Relaxed structures: F-43m ZnSe(110) on Fm-3m Li2S(110)

1 cell of ZnSe(110) on 1 of Li2S(110), with [1-10] along [1-10]; the film is strained by +0.3% and +0.3% in the plane and −0.1% along its normal. The learned potential PET-MAD placed the film on the substrate, for up to three pairs of terminations. DFT then relaxed up to 6 Å on each side of the interface, with the rest of the substrate held and the rest of the film rigid, and the same atoms of each slab alone.

The interface (18 Li, 9 S, 10 Se and 10 Zn atoms), relaxed in r2SCAN+rVV10:
47
Lattice="4.0021 0 0 0 5.6598 0 0 0 50.4" pbc="T T F"
S 0.004 0 7.186
Li 2.003 1.264 7.256
Li 2.004 4.395 7.25
S 2.002 2.831 9.115
Li 0.001 1.399 9.157
Li 0 4.262 9.159
Li 2.001 1.413 11.146
Li 2.003 4.248 11.146
S 0.001 0 11.164
Li 0 1.415 13.137
S 2.001 2.83 13.137
Li 0 4.245 13.137
S 0 0 15.138
Li 2.001 1.415 15.138
Li 2.001 4.245 15.138
Li 0 1.415 17.14
S 2.001 2.83 17.14
Li 0 4.245 17.14
S 4.001 0 19.13
Li 1.999 1.41 19.121
Li 2 4.246 19.122
Li 4 1.433 21.117
S 1.999 2.822 21.109
Li 3.999 4.224 21.097
Li 1.998 4.343 22.959
S 4 0.021 23.077
Li 1.999 1.468 23.249
Se 1.998 3.131 25.153
Zn 3.999 4.556 25.181
Se 4 0.359 27.128
Zn 1.999 1.757 27.166
Se 1.999 3.191 29.136
Zn 4.001 4.597 29.112
Se 3.997 0.354 31.11
Zn 1.996 1.764 31.11
Se 1.996 3.184 33.103
Zn 3.997 4.594 33.104
Se 3.997 0.354 35.097
Zn 1.996 1.764 35.097
Se 1.996 3.184 37.091
Zn 3.997 4.594 37.091
Se 3.998 0.336 39.099
Zn 1.998 1.755 39.057
Se 1.997 3.186 41.054
Zn 3.999 4.605 41.149
Zn 1.994 1.352 42.587
Se 3.996 0.228 43.214

The strained slab of F-43m ZnSe(110) alone (10 Se and 10 Zn atoms), relaxed in r2SCAN+rVV10:
20
Lattice="4.0021 0 0 0 5.6598 0 0 0 32" pbc="T T F"
Se 1.995 3.055 6.886
Zn 3.995 4.178 7.513
Se 3.997 0.353 9.047
Zn 1.998 1.772 8.952
Se 1.996 3.163 11.001
Zn 3.999 4.582 11.044
Se 3.997 0.354 13.01
Zn 1.996 1.764 13.01
Se 1.996 3.184 15.004
Zn 3.997 4.594 15.004
Se 3.997 0.354 16.997
Zn 1.996 1.764 16.997
Se 1.996 3.184 18.991
Zn 3.997 4.594 18.991
Se 3.998 0.336 20.999
Zn 1.998 1.755 20.957
Se 1.997 3.186 22.954
Zn 3.999 4.605 23.049
Zn 1.994 1.352 24.487
Se 3.996 0.228 25.114
